Relaxed surfaces of Ta2C (Pbcn)

Miller indices refer to the conventional cell with roughly a = 5.0 Å, b = 6.2 Å, c = 5.4 Å. A slab's termination, or an adsorbate's site, needn't be the most stable one. Unless it was free, the lattice is the bulk crystal's, which may come from another functional.

A (111) slab (16 C and 32 Ta atoms), relaxed in r2SCAN:
48
Lattice="7.2895 0 0 3.309 7.2277 0 0 0 27.1737" pbc="T T F"
Ta 3.829 4.42 7.665
Ta 8.146 4.064 8.163
C 7.957 1.933 8.346
Ta 5.828 2.175 8.44
C 9.611 5.646 8.358
Ta 2.777 1.866 8.749
Ta 3.835 7.135 9.073
C 5.977 7.026 9.197
C 4.289 3.38 9.334
Ta 8.121 6.864 9.464
Ta 5.865 4.92 9.722
Ta 2.788 4.556 10.359
Ta 7.825 2.668 10.613
Ta 4.774 2.348 11.123
Ta 2.497 0.346 11.403
C 4.65 0.189 11.581
C 6.307 3.825 11.612
Ta 6.794 0.061 11.827
Ta 7.783 5.35 12.207
C 0.989 1.592 12.425
C 2.649 5.218 12.439
Ta 4.815 5.081 12.635
Ta 2.522 3.055 12.913
Ta 6.753 2.752 13.451
Ta 4.517 0.831 13.722
Ta 1.458 0.528 14.261
Ta 9.764 5.73 14.538
C 2.992 1.991 14.749
C 4.64 5.593 14.734
Ta 6.796 5.461 14.967
Ta 4.476 3.522 15.347
C 6.62 3.394 15.593
C 8.272 6.986 15.562
Ta 1.484 3.237 15.77
Ta 6.496 1.234 16.051
Ta 3.445 0.915 16.561
Ta 4.502 6.254 16.814
Ta 8.714 5.89 17.452
Ta 6.458 3.946 17.71
C 6.981 0.203 17.839
C 8.602 3.785 17.977
Ta 3.455 3.676 18.101
Ta 1.204 1.717 18.424
Ta 5.442 1.408 18.734
C 3.313 1.65 18.827
C 4.968 5.164 18.816
Ta 6.433 6.747 19.011
Ta 3.46 6.391 19.508

A (110) slab (12 C and 24 Ta atoms), relaxed in r2SCAN:
36
Lattice="5.3867 0 0 0 7.9492 0 0 0 25.5411" pbc="T T F"
Ta 3.128 1.72 7.65
Ta 4.952 5.695 7.65
C 1.367 0.968 8.301
C 1.326 4.942 8.301
Ta 0.467 2.933 8.503
Ta 2.226 6.908 8.503
Ta 5.015 0.183 9.325
Ta 3.065 4.157 9.325
C 4.062 2.157 9.416
C 4.018 6.131 9.416
Ta 2.29 1.375 10.411
Ta 0.403 5.35 10.411
Ta 4.965 2.633 11.306
Ta 3.115 6.608 11.306
Ta 2.277 3.833 12.244
Ta 0.416 7.807 12.244
C 1.346 1.865 12.308
C 1.348 5.839 12.308
C 4.041 3.05 13.233
C 4.039 7.025 13.233
Ta 3.109 1.082 13.298
Ta 4.971 5.057 13.298
Ta 0.421 2.282 14.235
Ta 2.272 6.256 14.235
Ta 3.097 3.54 15.13
Ta 4.984 7.514 15.13
C 1.325 2.758 16.125
C 1.368 6.732 16.125
Ta 2.322 0.757 16.216
Ta 0.372 4.732 16.216
Ta 4.919 1.982 17.038
Ta 3.161 5.956 17.038
C 4.02 3.947 17.24
C 4.06 7.921 17.24
Ta 2.259 3.194 17.891
Ta 0.434 7.169 17.891

A (010) slab (8 C and 16 Ta atoms), relaxed in r2SCAN:
24
Lattice="4.9113 0 0 0 5.3867 0 0 0 25.7878" pbc="T T F"
Ta 1.299 3.071 7.54
Ta 3.612 5.01 7.54
C 2.456 1.347 7.56
Ta 1.134 0.381 8.926
Ta 3.777 2.313 8.926
C 2.456 4.04 8.978
C 0 1.347 10.579
Ta 1.267 3.109 10.583
Ta 3.644 4.971 10.583
Ta 1.257 0.42 12.08
Ta 3.654 2.274 12.08
C 0 4.04 12.085
C 2.456 1.347 13.703
Ta 1.199 3.113 13.708
Ta 3.713 4.967 13.708
Ta 1.189 0.415 15.205
Ta 3.723 2.278 15.205
C 2.456 4.04 15.208
C 0 1.347 16.81
Ta 1.322 3.074 16.862
Ta 3.59 5.006 16.862
Ta 1.157 0.377 18.248
Ta 3.755 2.316 18.248
C 0 4.04 18.228

A (121) slab (20 C and 40 Ta atoms), relaxed in r2SCAN:
60
Lattice="7.2895 0 0 -0.6716 9.5789 0 0 0 26.691" pbc="T T F"
C 3.636 9.324 7.812
C 5.986 2.911 8.437
C 3.97 5.261 8.438
Ta 5.96 0.729 8.467
Ta 3.846 3.14 8.52
Ta -0.136 7.893 8.514
Ta 1.854 5.431 8.605
Ta 2.629 0.295 8.771
Ta 0.815 2.781 8.841
Ta 4.101 7.479 8.796
Ta 6.085 5.069 8.86
C 0.302 6.347 9.827
C 5.642 8.665 9.761
Ta 1.884 7.579 10.74
Ta 0.499 0.392 10.849
Ta 5.776 2.765 10.776
Ta 3.852 5.22 10.812
C 2.657 0.202 10.963
C 0.662 2.551 10.951
Ta 2.828 2.358 11.115
Ta 0.783 4.755 11.212
Ta 6.074 7.096 11.184
Ta 4.133 9.571 11.157
C 4.304 3.613 12.182
C 2.325 5.977 12.16
Ta 2.473 0 13.142
Ta 5.837 4.826 13.139
Ta 0.535 2.473 13.153
Ta 3.802 7.226 13.199
C 3.965 9.385 13.295
C 5.962 7.023 13.396
Ta 2.774 4.356 13.538
Ta 0.836 6.828 13.549
Ta 6.125 9.181 13.492
Ta 4.761 2.003 13.552
C 0.984 0.852 14.531
C 6.294 3.215 14.509
Ta 2.526 2.074 15.479
Ta 5.794 6.837 15.534
Ta 3.852 9.311 15.507
Ta 0.481 4.471 15.576
C 2.647 4.278 15.74
C 0.652 6.627 15.728
Ta 2.81 6.437 15.842
Ta 6.747 1.609 15.879
Ta 4.822 4.064 15.915
Ta 0.753 8.829 15.951
C 3.007 0.482 16.863
C 4.285 7.742 16.93
Ta 4.513 1.76 17.831
Ta 2.494 4.048 17.85
Ta 0.68 6.534 17.92
Ta 5.826 8.929 17.895
Ta 1.455 1.398 18.086
Ta 6.753 3.689 18.171
Ta 4.639 6.1 18.224
Ta 2.773 8.515 18.177
C 6.628 1.567 18.253
C 4.613 3.918 18.254
C 6.291 7.083 18.879

A (221) slab (24 C and 48 Ta atoms), relaxed in r2SCAN:
72
Lattice="7.9492 0 0 -3.0344 11.4447 0 0 0 27.0166" pbc="T T F"
Ta 2.582 10.768 7.713
C 2.043 0.79 8.849
Ta -1.374 7.479 8.8
Ta -0.132 10.271 8.767
C 6.148 0.902 8.897
Ta 4.068 1.517 8.854
C 1.844 9.297 8.867
C -2.102 9.362 8.862
Ta 3.833 8.589 9.328
Ta -2.894 11.339 9.334
Ta 2.624 5.575 9.408
Ta 1.386 2.724 9.452
Ta 1.102 8.044 10.431
Ta 6.591 2.306 10.455
Ta -0.172 5.111 10.481
Ta 2.318 10.88 10.549
C 5.842 4.289 10.707
C 3.053 7.126 10.719
C 1.858 4.322 10.803
C -0.899 7.139 10.772
Ta 3.878 3.412 11.024
Ta 2.656 0.547 11.128
Ta 5.078 6.254 11.06
Ta -1.67 9.154 11.143
Ta 3.571 8.661 12.249
Ta 7.813 0.085 12.251
Ta 1.093 2.967 12.299
Ta 2.289 5.828 12.3
C 3.075 2.078 12.592
C 7.037 2.078 12.58
C -1.166 10.677 12.633
C 2.82 10.673 12.64
Ta -0.417 6.934 12.871
Ta 0.801 9.775 12.866
Ta 5.074 1.228 12.975
Ta 6.266 4.075 12.951
Ta 4.755 6.449 14.042
Ta 2.298 0.743 14.146
Ta 3.564 3.602 14.065
Ta -1.955 9.347 14.151
C -1.194 5.599 14.424
C 2.793 5.599 14.437
C 0.012 8.444 14.383
C 3.975 8.449 14.376
Ta -0.409 1.849 14.716
Ta 0.787 4.71 14.717
Ta 2.017 7.592 14.765
Ta 3.224 10.461 14.768
Ta -0.775 7.13 15.889
Ta 0.516 9.967 15.874
Ta 4.751 1.423 15.956
Ta 5.951 4.265 15.992
C 2.779 0.538 16.245
C 0.022 3.355 16.213
C 6.776 0.551 16.297
C 3.988 3.387 16.309
Ta 2.053 2.566 16.535
Ta 4.477 8.241 16.468
Ta 3.239 5.371 16.561
Ta -2.256 11.078 16.585
Ta 7.206 2.102 17.609
Ta 0.495 4.953 17.565
Ta 1.74 7.783 17.682
Ta 2.962 10.533 17.689
C 3.681 6.775 18.12
C 4.951 9.825 18.15
Ta 3.254 0.198 18.217
Ta 5.761 6.16 18.163
C -0.163 6.887 18.168
C 0.948 9.759 18.155
Ta -1.022 8.85 18.25
Ta 4.213 8.354 19.303

A (102) slab (20 C and 40 Ta atoms), relaxed in r2SCAN:
60
Lattice="6.2505 0 0 0 11.2027 0 0 0 26.7078" pbc="T T F"
C 5.464 10.96 7.685
C 2.354 1.946 8.435
C 3.939 7.486 8.422
Ta 5.516 9.068 8.386
Ta 0.861 3.472 8.534
Ta 3.882 3.475 8.581
Ta 2.455 8.988 8.689
Ta 3.848 0.438 8.808
Ta 0.755 0.435 8.87
Ta 2.438 5.96 8.895
Ta 5.498 6.06 8.967
C 5.509 4.092 9.817
C 0.739 9.702 9.812
Ta 5.487 2.12 10.743
Ta 2.339 2.205 10.78
Ta 0.787 7.724 10.766
Ta 3.936 7.75 10.801
C 3.87 0.632 10.961
C 2.384 6.208 10.996
Ta 0.734 4.743 11.247
Ta 3.877 4.665 11.222
Ta 2.382 10.297 11.217
Ta 5.501 10.34 11.256
C 0.752 2.793 12.187
C 5.509 8.395 12.176
Ta 0.75 0.844 13.114
Ta 3.88 0.922 13.13
Ta 5.497 6.442 13.109
Ta 2.374 6.511 13.144
C 2.383 10.562 13.345
C 3.868 4.947 13.363
Ta 2.37 3.384 13.578
Ta 5.5 3.462 13.594
Ta 3.876 8.998 13.564
Ta 0.754 9.067 13.599
C 5.498 1.513 14.521
C 0.742 7.113 14.532
Ta 0.749 5.169 15.452
Ta 3.868 5.212 15.491
Ta 2.374 10.843 15.485
Ta 5.516 10.766 15.461
C 2.38 3.674 15.747
C 3.867 9.301 15.712
Ta 3.911 2.101 15.928
Ta 2.315 7.759 15.907
Ta 5.463 7.785 15.942
Ta 0.764 2.187 15.965
C 0.741 0.214 16.89
C 5.512 5.806 16.896
Ta 0.752 9.449 17.74
Ta 5.496 3.871 17.837
Ta 3.812 9.549 17.812
Ta 2.403 3.868 17.9
Ta 3.796 6.521 18.018
Ta 2.368 0.831 18.127
Ta 5.39 0.834 18.174
C 3.896 2.36 18.273
Ta 0.734 6.441 18.321
C 2.311 8.023 18.286
C 0.786 4.549 19.023

A (101) slab (12 C and 24 Ta atoms), relaxed in r2SCAN:
36
Lattice="6.2505 0 0 0 7.2895 0 0 0 24.5854" pbc="T T F"
Ta 0.749 1.406 7.599
Ta 3.873 1.543 7.631
C 2.325 2.982 7.592
C 0.757 6.659 7.779
Ta 0.865 4.534 8.1
Ta 3.848 4.358 8.25
Ta 2.38 6.698 9.228
Ta 5.459 6.759 9.269
C 5.503 4.604 9.548
C 3.863 0.987 9.6
Ta 5.508 2.458 9.839
Ta 2.334 2.503 9.898
Ta 3.88 4.736 11.107
Ta 0.735 4.811 11.108
C 0.75 2.655 11.404
C 2.376 6.288 11.367
Ta 0.755 0.49 11.634
Ta 3.879 0.539 11.683
Ta 2.371 2.77 12.902
Ta 5.495 2.819 12.952
C 5.5 0.654 13.182
C 3.874 4.31 13.218
Ta 5.515 5.788 13.478
Ta 2.371 5.863 13.478
Ta 3.916 0.806 14.687
Ta 0.743 0.851 14.746
C 2.387 2.322 14.985
C 0.748 5.994 15.037
Ta 0.791 3.839 15.316
Ta 3.87 3.9 15.357
Ta 2.403 6.241 16.335
Ta 5.385 6.064 16.486
C 5.493 3.94 16.806
C 3.925 0.327 16.993
Ta 2.377 1.766 16.954
Ta 5.502 1.903 16.986
